Relaxed structures from a DFT study of an adlayer of Cp on Al-terminated γ-TiAl(110)

They can include metastable forms and reference structures, such as a clean host or a free molecule. Learned potentials proposed many of the starting structures, and made any amorphous part.

A slab (Al64C40H40Ti48), relaxed in rev-vdW-DF2 with the first 64 atoms held:
192
Lattice="13.8647 0 0 -4.3372 13.1689 0 0 0 27.5" pbc="T T F"
Al 5.795 0.823 6
Al 12.727 0.823 6
Al 3.519 2.469 6
Al 10.452 2.469 6
Al 1.244 4.115 6
Al 8.177 4.115 6
Al -1.031 5.761 6
Al 5.901 5.761 6
Al 3.626 7.407 6
Al 10.559 7.407 6
Al 1.351 9.054 6
Al 8.283 9.054 6
Al -0.924 10.7 6
Al 6.008 10.7 6
Al -3.2 12.346 6
Al 3.733 12.346 6
Ti 3.466 0 7.404
Ti 10.399 0 7.404
Ti 1.191 1.646 7.404
Ti 8.123 1.646 7.404
Ti -1.084 3.292 7.404
Ti 5.848 3.292 7.404
Ti 3.573 4.938 7.404
Ti 10.505 4.938 7.404
Ti 1.298 6.584 7.404
Ti 8.23 6.584 7.404
Ti -0.978 8.23 7.404
Ti 5.955 8.23 7.404
Ti -3.253 9.877 7.404
Ti 3.679 9.877 7.404
Ti 1.404 11.523 7.404
Ti 8.337 11.523 7.404
Al 5.795 0.823 8.808
Al 12.727 0.823 8.808
Al 3.519 2.469 8.808
Al 10.452 2.469 8.808
Al 1.244 4.115 8.808
Al 8.177 4.115 8.808
Al -1.031 5.761 8.808
Al 5.901 5.761 8.808
Al 3.626 7.407 8.808
Al 10.559 7.407 8.808
Al 1.351 9.054 8.808
Al 8.283 9.054 8.808
Al -0.924 10.7 8.808
Al 6.008 10.7 8.808
Al -3.2 12.346 8.808
Al 3.733 12.346 8.808
Ti 3.466 0 10.212
Ti 10.399 0 10.212
Ti 1.191 1.646 10.212
Ti 8.123 1.646 10.212
Ti -1.084 3.292 10.212
Ti 5.848 3.292 10.212
Ti 3.573 4.938 10.212
Ti 10.505 4.938 10.212
Ti 1.298 6.584 10.212
Ti 8.23 6.584 10.212
Ti -0.978 8.23 10.212
Ti 5.955 8.23 10.212
Ti -3.253 9.877 10.212
Ti 3.679 9.877 10.212
Ti 1.404 11.523 10.212
Ti 8.337 11.523 10.212
Al 5.803 0.839 11.62
Al 10.475 2.441 11.621
Al 3.541 2.481 11.633
Al 1.259 4.131 11.611
Al 8.19 4.088 11.612
Al 5.901 5.742 11.608
Al -1.034 5.798 11.609
Al 3.615 7.397 11.603
Al 10.561 7.422 11.612
Al 8.292 9.049 11.629
Al 1.336 9.055 11.604
Al -0.941 10.726 11.61
Al 6.007 10.694 11.601
Al 3.749 12.351 11.626
Al 12.735 0.813 11.695
Al -3.234 12.372 11.66
Ti 3.653 9.884 12.943
Ti 8.203 1.637 13.012
Ti 5.884 3.321 13.036
Ti -1.064 3.392 12.97
Ti 10.507 4.93 12.995
Ti 3.598 4.98 13.048
Ti 8.252 6.525 13.017
Ti 1.277 6.578 13.021
Ti 5.943 8.165 12.953
Ti -0.963 8.31 13.008
Ti -3.23 9.93 13.009
Ti 1.354 11.531 12.981
Ti 3.481 0.056 13.065
Ti 1.233 1.708 13.055
Ti 6.094 13.069 13.141
Ti 8.29 11.462 13.157
Al 5.82 10.441 14.343
Al 5.819 0.794 14.382
Al 10.502 2.466 14.38
Al 3.605 7.426 14.434
Al 10.547 7.36 14.388
Al 8.183 8.835 14.365
Al 3.504 2.445 14.524
Al 8.161 4.027 14.478
Al 1.22 4.101 14.457
Al -1.077 5.728 14.503
Al 5.86 5.694 14.523
Al 1.301 8.982 14.475
Al -0.974 10.692 14.491
Al 3.599 12.186 14.481
Al -3.317 12.479 14.534
Al 13.21 1.65 14.903
C 7.13 11.95 15.171
C 8.634 11.648 15.346
H 6.842 13.034 15.269
H 3.692 -0.001 15.903
H 8.46 6.52 15.916
C 8.627 10.235 15.93
H 3.265 5.117 15.956
H 8.987 12.345 16.133
H 7.213 1.85 16.173
H -2.104 8.559 16.175
C 6.507 11.104 16.284
H 9.099 0.07 16.398
C 2.868 4.227 16.439
C 7.787 5.815 16.395
H 4.419 8.855 16.355
H 9.569 9.877 16.354
H 2.185 10.226 16.352
C -1.238 12.398 16.392
C 7.034 0.844 16.55
H 11.076 3.532 16.514
H -0.194 6.792 16.47
C -2.297 7.538 16.506
C 2.191 9.148 16.534
C 3.713 12.96 16.535
H 4.708 2.995 16.61
C -1.248 6.517 16.581
C 3.453 8.406 16.596
C 3.617 3.015 16.676
H 5.981 7.068 16.74
C 7.412 10.149 16.706
C 6.43 6.074 16.751
H 0.29 10.857 16.821
C -0.758 11.143 16.838
H 5.59 11.366 16.802
C -2.587 12.541 16.824
H 1.246 0.339 16.867
C 12.573 1.888 16.901
C 11.239 2.509 16.857
H 9.153 4.141 16.911
C 8.135 4.522 16.859
H -0.428 2.56 17.024
C 1.66 4.147 17.158
H 0.92 4.941 17.227
C 10.547 7.157 17.4
C 1.299 8.498 17.433
H 7.191 9.37 17.441
C 6.051 0.476 17.479
C 5.997 4.963 17.547
C -1.696 5.566 17.546
C 3.262 7.35 17.515
C 3.295 12.005 17.525
C 2.862 2.263 17.633
C 7.018 4.023 17.599
H 9.629 7.714 17.591
H 0.275 8.797 17.636
C -1.782 10.56 17.649
C -2.885 11.407 17.641
H 5.167 1.054 17.73
C 10.387 1.765 17.663
C 12.439 0.775 17.824
H 9.332 1.967 17.842
H 4.013 6.624 17.812
H 3.828 11.098 17.808
C 1.679 2.939 17.91
H -1.148 4.684 17.87
H 5.027 4.855 18.024
C 10.905 5.938 18.011
C 1.941 7.39 17.996
H 13.25 0.126 18.149
H 3.157 1.319 18.083
H 6.977 3.071 18.123
C 2.073 12.404 18.058
C 11.125 0.685 18.239
H -1.716 9.617 18.187
H 10.047 11.234 18.175
H 0.916 2.609 18.614
H 10.297 5.379 18.721
H 1.496 6.681 18.692
H 1.486 11.851 18.791
H 6.374 13.093 18.899

A slab (Al64C40H40Ti48), relaxed in rev-vdW-DF2 with the first 64 atoms held:
192
Lattice="13.8647 0 0 -4.3372 13.1689 0 0 0 27.5" pbc="T T F"
Al 5.795 0.823 6
Al 12.727 0.823 6
Al 3.519 2.469 6
Al 10.452 2.469 6
Al 1.244 4.115 6
Al 8.177 4.115 6
Al -1.031 5.761 6
Al 5.901 5.761 6
Al 3.626 7.407 6
Al 10.559 7.407 6
Al 1.351 9.054 6
Al 8.283 9.054 6
Al -0.924 10.7 6
Al 6.008 10.7 6
Al -3.2 12.346 6
Al 3.733 12.346 6
Ti 3.466 0 7.404
Ti 10.399 0 7.404
Ti 1.191 1.646 7.404
Ti 8.123 1.646 7.404
Ti -1.084 3.292 7.404
Ti 5.848 3.292 7.404
Ti 3.573 4.938 7.404
Ti 10.505 4.938 7.404
Ti 1.298 6.584 7.404
Ti 8.23 6.584 7.404
Ti -0.978 8.23 7.404
Ti 5.955 8.23 7.404
Ti -3.253 9.877 7.404
Ti 3.679 9.877 7.404
Ti 1.404 11.523 7.404
Ti 8.337 11.523 7.404
Al 5.795 0.823 8.808
Al 12.727 0.823 8.808
Al 3.519 2.469 8.808
Al 10.452 2.469 8.808
Al 1.244 4.115 8.808
Al 8.177 4.115 8.808
Al -1.031 5.761 8.808
Al 5.901 5.761 8.808
Al 3.626 7.407 8.808
Al 10.559 7.407 8.808
Al 1.351 9.054 8.808
Al 8.283 9.054 8.808
Al -0.924 10.7 8.808
Al 6.008 10.7 8.808
Al -3.2 12.346 8.808
Al 3.733 12.346 8.808
Ti 3.466 0 10.212
Ti 10.399 0 10.212
Ti 1.191 1.646 10.212
Ti 8.123 1.646 10.212
Ti -1.084 3.292 10.212
Ti 5.848 3.292 10.212
Ti 3.573 4.938 10.212
Ti 10.505 4.938 10.212
Ti 1.298 6.584 10.212
Ti 8.23 6.584 10.212
Ti -0.978 8.23 10.212
Ti 5.955 8.23 10.212
Ti -3.253 9.877 10.212
Ti 3.679 9.877 10.212
Ti 1.404 11.523 10.212
Ti 8.337 11.523 10.212
Al 5.796 0.803 11.608
Al 12.726 0.859 11.61
Al 3.51 2.458 11.604
Al 10.455 2.483 11.612
Al 1.23 4.116 11.604
Al 8.187 4.109 11.628
Al -1.046 5.787 11.61
Al 5.901 5.755 11.601
Al 3.643 7.412 11.626
Al 1.36 9.068 11.62
Al -0.901 10.711 11.633
Al 6.032 10.67 11.621
Al 3.747 12.317 11.612
Al -3.184 12.361 11.611
Al 10.526 7.433 11.658
Al 8.293 9.043 11.694
Ti 3.549 4.945 12.944
Ti 3.494 0.04 13.049
Ti 1.173 1.638 13.021
Ti 8.147 1.584 13.017
Ti 5.839 3.225 12.953
Ti -1.067 3.371 13.008
Ti 10.53 4.993 13.011
Ti 1.25 6.591 12.983
Ti 3.762 9.866 13.013
Ti 1.443 11.55 13.036
Ti 8.359 11.62 12.97
Ti 6.065 13.158 12.994
Ti 5.991 8.13 13.141
Ti -0.961 8.284 13.066
Ti -3.209 9.939 13.054
Ti 8.186 6.522 13.15
Al 5.719 5.502 14.343
Al 10.444 2.42 14.387
Al 3.501 2.486 14.438
Al 8.08 3.894 14.363
Al 1.377 9.021 14.383
Al 6.061 10.695 14.379
Al 5.756 0.755 14.52
Al 12.684 0.786 14.502
Al 1.197 4.042 14.47
Al -1.08 5.751 14.5
Al 3.499 7.247 14.481
Al 10.446 7.543 14.522
Al -0.936 10.675 14.524
Al -3.221 12.33 14.458
Al 3.72 12.255 14.481
Al 8.771 9.878 14.904
C 7.037 7.007 15.168
C 8.542 6.703 15.339
H 6.75 8.092 15.267
H 8.356 1.584 15.913
C 8.535 5.291 15.926
H -0.76 8.237 15.905
H 3.163 0.176 15.958
H 8.9 7.4 16.124
H 11.664 3.616 16.17
H 2.78 10.073 16.174
H 2.094 5.281 16.343
C 6.415 6.162 16.282
C 7.686 0.877 16.392
H 4.325 3.905 16.36
H 9.478 4.934 16.35
C -1.346 7.465 16.397
H 4.666 8.294 16.398
C -1.569 12.455 16.442
H -0.291 1.849 16.466
C 11.471 2.596 16.503
C 2.098 4.205 16.531
C 3.617 8.015 16.535
H 6.65 11.762 16.517
C 12.519 1.575 16.579
C 3.356 3.456 16.592
C 2.602 9.067 16.551
H 0.273 11.224 16.607
H 5.877 2.123 16.744
C 7.321 5.207 16.703
C -0.817 11.244 16.677
C 6.331 1.131 16.755
H 0.19 5.927 16.809
C -0.861 6.202 16.823
H 5.501 6.426 16.803
C 11.179 7.605 16.85
H 10.662 8.563 16.883
C 8.138 10.108 16.903
C 6.808 10.738 16.861
H 4.723 12.377 16.903
C 3.703 12.751 16.851
H 9.006 10.774 17.032
C -2.776 12.372 17.163
H -3.517 13.164 17.235
C 10.45 2.217 17.399
C 1.203 3.559 17.429
H 7.1 4.429 17.44
C 5.903 0.017 17.549
C 12.072 0.626 17.546
C 3.16 2.402 17.515
C 3.199 7.059 17.523
C 1.618 8.698 17.479
H 9.533 2.775 17.59
H 0.18 3.863 17.631
C 11.988 5.614 17.643
C -1.569 10.491 17.636
C 2.59 12.248 17.594
C 10.886 6.463 17.655
H 0.733 9.276 17.731
C 5.95 9.996 17.663
H 3.906 1.673 17.812
H 3.733 6.152 17.806
C 7.995 8.992 17.822
H 4.897 10.205 17.84
C -2.753 11.164 17.915
H 8.282 12.912 17.87
C 10.808 0.998 18.012
C 1.839 2.448 17.994
H 0.598 13.076 18.03
C 1.977 7.456 18.057
H 8.801 8.335 18.144
H -1.271 9.547 18.085
H 2.553 11.295 18.117
H 12.059 4.668 18.174
H 9.957 6.285 18.195
C 6.68 8.91 18.236
H -3.514 10.833 18.62
H 10.201 0.441 18.723
H 1.39 1.742 18.689
H 1.39 6.902 18.788
H 6.26 8.149 18.892

A slab (Al64C45H45Ti48), relaxed in rev-vdW-DF2 with the first 64 atoms held:
202
Lattice="13.8647 0 0 -4.3372 13.1689 0 0 0 27.5" pbc="T T F"
Al 5.795 0.823 6
Al 12.727 0.823 6
Al 3.519 2.469 6
Al 10.452 2.469 6
Al 1.244 4.115 6
Al 8.177 4.115 6
Al -1.031 5.761 6
Al 5.901 5.761 6
Al 3.626 7.407 6
Al 10.559 7.407 6
Al 1.351 9.054 6
Al 8.283 9.054 6
Al -0.924 10.7 6
Al 6.008 10.7 6
Al -3.2 12.346 6
Al 3.733 12.346 6
Ti 3.466 0 7.404
Ti 10.399 0 7.404
Ti 1.191 1.646 7.404
Ti 8.123 1.646 7.404
Ti -1.084 3.292 7.404
Ti 5.848 3.292 7.404
Ti 3.573 4.938 7.404
Ti 10.505 4.938 7.404
Ti 1.298 6.584 7.404
Ti 8.23 6.584 7.404
Ti -0.978 8.23 7.404
Ti 5.955 8.23 7.404
Ti -3.253 9.877 7.404
Ti 3.679 9.877 7.404
Ti 1.404 11.523 7.404
Ti 8.337 11.523 7.404
Al 5.795 0.823 8.808
Al 12.727 0.823 8.808
Al 3.519 2.469 8.808
Al 10.452 2.469 8.808
Al 1.244 4.115 8.808
Al 8.177 4.115 8.808
Al -1.031 5.761 8.808
Al 5.901 5.761 8.808
Al 3.626 7.407 8.808
Al 10.559 7.407 8.808
Al 1.351 9.054 8.808
Al 8.283 9.054 8.808
Al -0.924 10.7 8.808
Al 6.008 10.7 8.808
Al -3.2 12.346 8.808
Al 3.733 12.346 8.808
Ti 3.466 0 10.212
Ti 10.399 0 10.212
Ti 1.191 1.646 10.212
Ti 8.123 1.646 10.212
Ti -1.084 3.292 10.212
Ti 5.848 3.292 10.212
Ti 3.573 4.938 10.212
Ti 10.505 4.938 10.212
Ti 1.298 6.584 10.212
Ti 8.23 6.584 10.212
Ti -0.978 8.23 10.212
Ti 5.955 8.23 10.212
Ti -3.253 9.877 10.212
Ti 3.679 9.877 10.212
Ti 1.404 11.523 10.212
Ti 8.337 11.523 10.212
Al 5.757 0.826 11.644
Al 12.726 0.828 11.606
Al 3.512 2.454 11.614
Al 10.454 2.488 11.633
Al 8.197 4.129 11.625
Al -1.031 5.718 11.64
Al 5.915 5.805 11.621
Al 3.672 7.44 11.633
Al 10.59 7.368 11.622
Al 1.377 9.077 11.627
Al 8.269 9.059 11.631
Al -0.922 10.69 11.589
Al 5.98 10.699 11.612
Al -3.219 12.339 11.611
Al 3.697 12.342 11.61
Al 1.239 4.084 11.653
Ti 8.077 1.617 12.938
Ti 8.279 11.569 12.938
Ti 10.363 0.035 12.955
Ti 5.869 3.29 13.028
Ti 3.576 4.94 13
Ti 1.357 6.596 13.018
Ti 8.276 6.601 12.986
Ti -0.887 8.245 12.99
Ti 10.607 9.845 12.975
Ti -0.946 13.142 12.964
Ti 12.784 3.151 13.096
Ti 3.648 9.934 13.058
Ti 1.309 11.564 13.089
Ti 1.197 1.59 13.155
Ti 10.546 4.91 13.193
Ti 6.022 8.316 13.214
Al 5.886 5.71 14.33
Al -0.901 5.832 14.345
Al 6.003 10.873 14.32
Al 3.675 2.525 14.36
Al 3.605 7.36 14.369
Al 10.697 7.523 14.383
Al -1.089 10.537 14.388
Al -3.427 12.07 14.397
Al 3.723 12.439 14.392
Al 10.356 2.379 14.453
Al 8.148 4.122 14.471
Al 1.273 4.031 14.574
Al 1.34 9.082 14.636
Al 8.459 9.402 14.694
Al 12.537 0.686 14.776
Al 6.402 1.526 15.019
C -0.179 12.463 14.991
H 0.935 12.627 14.997
C 3.242 0.557 15.098
H 10.425 4.596 15.151
H 6.269 8.476 15.272
C 11.103 5.421 15.578
C 5.635 7.635 15.691
C 2.012 0.013 15.822
H 3.715 1.229 15.871
H 3.726 4.985 16.059
H -1.063 4.099 16.195
C -0.6 11.656 16.189
H 1.365 0.77 16.267
H 9.126 1.551 16.318
C -1.592 5.04 16.35
H 7.25 6.197 16.313
C 10.489 6.511 16.331
H 9.42 6.692 16.262
H 3.914 8.931 16.271
C 6.224 6.539 16.436
C 4.414 7.972 16.403
H 8.637 12.128 16.424
C 9.343 2.602 16.537
H 7.202 3.338 16.537
H 1.765 7.741 16.54
H 2.352 11.768 16.484
C 8.26 3.617 16.617
C 3.057 4.299 16.566
H 1.163 5.464 16.645
H -0.88 8.043 16.574
C -1.831 12.096 16.645
C 1.624 4.472 16.674
H 8.369 7.997 16.677
C 1.263 8.702 16.747
H 0.077 11.005 16.738
H 6.011 12.48 16.725
C 8.429 9.092 16.762
C 8.202 13.089 16.766
H 10.678 9.419 16.934
H 5.025 0.581 17.005
C 6.112 0.75 16.988
C 2.599 12.689 17.01
C -0.139 8.587 17.147
C 3.425 3.17 17.296
C 9.686 9.606 17.342
C 6.832 12.926 17.286
H 4.441 2.804 17.421
C 10.296 2.964 17.519
C -1.527 5.852 17.506
C 5.388 6.242 17.535
C 11.254 6.726 17.504
C 4.294 7.111 17.519
H -2.397 11.631 17.451
C 1.167 3.421 17.555
H 6.319 9.346 17.588
H 11.245 2.461 17.68
C 8.607 4.469 17.711
C 7.377 9.591 17.668
C 1.874 9.537 17.789
C 13.276 0.512 17.894
H 0.476 0.711 17.916
C 2.255 2.635 17.91
H 0.142 3.264 17.886
H 2.927 9.8 17.864
C 3.537 12.799 18.016
C 6.615 1.53 18.126
H 8.001 5.291 18.092
C 9.833 4.076 18.24
H 3.478 7.125 18.24
H 5.56 5.456 18.269
H -0.757 5.796 18.274
H 11.018 7.455 18.277
C -0.347 9.308 18.299
H 4.281 12.046 18.273
C 9.384 10.359 18.449
H 6.212 2.484 18.463
C 11.113 0.238 18.567
H 2.234 1.757 18.555
C 7.671 0.873 18.704
C 0.904 9.904 18.694
C 7.959 10.33 18.661
H -1.3 9.443 18.813
C 12.421 0.707 18.945
H 10.36 4.566 19.056
H 10.089 10.902 19.079
H 10.235 0.278 19.206
H 8.256 1.24 19.546
H 7.44 10.836 19.472
H 1.053 10.553 19.556
H 12.681 1.14 19.912

A slab (Al64C45H45Ti48), relaxed in rev-vdW-DF2 with the first 64 atoms held:
202
Lattice="13.8647 0 0 -4.3372 13.1689 0 0 0 27.5" pbc="T T F"
Al 5.795 0.823 6
Al 12.727 0.823 6
Al 3.519 2.469 6
Al 10.452 2.469 6
Al 1.244 4.115 6
Al 8.177 4.115 6
Al -1.031 5.761 6
Al 5.901 5.761 6
Al 3.626 7.407 6
Al 10.559 7.407 6
Al 1.351 9.054 6
Al 8.283 9.054 6
Al -0.924 10.7 6
Al 6.008 10.7 6
Al -3.2 12.346 6
Al 3.733 12.346 6
Ti 3.466 0 7.404
Ti 10.399 0 7.404
Ti 1.191 1.646 7.404
Ti 8.123 1.646 7.404
Ti -1.084 3.292 7.404
Ti 5.848 3.292 7.404
Ti 3.573 4.938 7.404
Ti 10.505 4.938 7.404
Ti 1.298 6.584 7.404
Ti 8.23 6.584 7.404
Ti -0.978 8.23 7.404
Ti 5.955 8.23 7.404
Ti -3.253 9.877 7.404
Ti 3.679 9.877 7.404
Ti 1.404 11.523 7.404
Ti 8.337 11.523 7.404
Al 5.795 0.823 8.808
Al 12.727 0.823 8.808
Al 3.519 2.469 8.808
Al 10.452 2.469 8.808
Al 1.244 4.115 8.808
Al 8.177 4.115 8.808
Al -1.031 5.761 8.808
Al 5.901 5.761 8.808
Al 3.626 7.407 8.808
Al 10.559 7.407 8.808
Al 1.351 9.054 8.808
Al 8.283 9.054 8.808
Al -0.924 10.7 8.808
Al 6.008 10.7 8.808
Al -3.2 12.346 8.808
Al 3.733 12.346 8.808
Ti 3.466 0 10.212
Ti 10.399 0 10.212
Ti 1.191 1.646 10.212
Ti 8.123 1.646 10.212
Ti -1.084 3.292 10.212
Ti 5.848 3.292 10.212
Ti 3.573 4.938 10.212
Ti 10.505 4.938 10.212
Ti 1.298 6.584 10.212
Ti 8.23 6.584 10.212
Ti -0.978 8.23 10.212
Ti 5.955 8.23 10.212
Ti -3.253 9.877 10.212
Ti 3.679 9.877 10.212
Ti 1.404 11.523 10.212
Ti 8.337 11.523 10.212
Al 5.75 0.817 11.576
Al 3.483 2.44 11.616
Al 10.453 2.496 11.626
Al -1.004 5.741 11.624
Al 3.682 7.434 11.619
Al 10.578 7.387 11.593
Al 8.264 9.023 11.627
Al 1.358 9.069 11.597
Al -0.94 10.742 11.599
Al 5.978 10.67 11.598
Al 3.709 12.32 11.602
Al 12.743 0.837 11.658
Al 1.238 4.089 11.67
Al 8.213 4.134 11.676
Al 5.96 5.791 11.651
Al -3.215 12.362 11.663
Ti 8.05 1.583 12.939
Ti 8.211 11.516 12.941
Ti 5.838 3.287 12.971
Ti 3.591 4.968 12.957
Ti 1.356 6.648 13.001
Ti -0.923 8.268 13.002
Ti 10.575 9.789 12.958
Ti 3.664 9.866 13.005
Ti 1.385 11.535 12.977
Ti 5.957 13.16 12.963
Ti -1.048 3.254 13.107
Ti 10.584 4.933 13.085
Ti 8.377 6.613 13.099
Ti 3.414 0.006 13.188
Ti 6.043 8.229 13.217
Ti 1.158 1.528 13.404
Al 5.852 0.858 14.217
Al 3.648 2.609 14.308
Al -0.834 5.901 14.336
Al -1.011 10.701 14.289
Al 5.99 10.809 14.291
Al 10.178 2.396 14.352
Al 5.836 5.61 14.416
Al 3.567 7.327 14.382
Al 10.752 7.545 14.373
Al -3.596 11.942 14.43
Al 12.531 0.789 14.604
Al 1.41 4.269 14.576
Al 3.664 12.312 14.604
Al 1.224 9.068 14.692
Al 8.477 9.338 14.707
C 9.718 5.732 15.109
Al 7.199 3.163 15.161
C 10.392 4.338 15.169
H 8.605 5.73 15.219
C 2.701 0.944 15.252
H 6.309 8.382 15.328
C -1.087 12.706 15.541
C 1.243 0.93 15.651
C 11.795 4.67 15.661
C 5.575 7.663 15.768
H 3.209 1.64 15.985
H 9.881 3.765 15.98
H 12.413 3.833 16.008
H -0.096 12.665 16.002
H 0.856 1.833 16.134
H 3.959 9.133 16.144
C 10.434 6.466 16.242
C 4.323 8.123 16.319
H 2.704 11.101 16.283
C -2.148 12.055 16.321
H 9.689 0.686 16.362
H 2.019 5.562 16.43
C -3.282 12.834 16.383
C 11.622 5.818 16.53
C 5.957 6.499 16.53
H 4.033 3.881 16.639
H 6.964 6.088 16.616
C 3.333 11.928 16.648
H 7.635 12.64 16.633
C 11.933 0.572 16.665
C 1.854 4.504 16.681
H 8.286 7.888 16.729
C 10.584 1.162 16.759
C 8.416 8.975 16.812
C 1.171 9.122 16.83
H -2.039 11.086 16.805
H 9.981 7.198 16.903
H 9.695 12.528 16.93
H 2.253 9.162 17.003
H 10.672 9.223 17.046
H 6.04 0.263 17.113
H 8.049 2.243 17.15
C 3.04 3.736 17.062
C 7.443 3.171 17.193
H 0.774 6.912 17.158
H 5.215 10.809 17.215
H -1.523 6.159 17.269
C 0.476 7.94 17.347
C 9.669 9.522 17.349
C 3.955 7.243 17.37
C 0.441 10.256 17.412
H 0.767 11.291 17.36
C 2.647 12.97 17.407
C 4.935 6.262 17.485
H 6.318 9.354 17.538
C 4.478 11.56 17.477
H 9.047 4.758 17.632
C 7.362 9.648 17.566
C 12.706 1.273 17.678
C 10.612 2.152 17.733
C 0.849 4.164 17.678
H -0.149 4.589 17.743
H 5.511 2.124 17.796
H -0.122 1.089 17.94
C 8.104 4.289 17.91
C 6.228 2.915 17.999
H 3.063 7.323 17.988
H 9.773 2.741 18.086
C -0.593 8.344 18.112
C 2.724 2.944 18.15
H 4.928 5.45 18.201
C -0.608 9.779 18.161
C 11.923 2.236 18.275
C 9.359 10.498 18.271
C 7.93 10.577 18.406
C 1.369 3.215 18.532
C 7.7 0.07 18.552
H -1.304 7.705 18.636
C 4.501 12.361 18.592
H 3.389 2.244 18.658
H -1.308 10.375 18.746
H 10.075 11.11 18.82
H 12.24 2.938 19.046
C 7.36 4.625 19.007
C 6.2 3.766 19.066
H 7.398 11.246 19.081
H 7.461 0.828 19.296
H 0.849 2.745 19.366
H 5.267 12.366 19.367
H 7.594 5.419 19.716
H 5.431 3.798 19.838
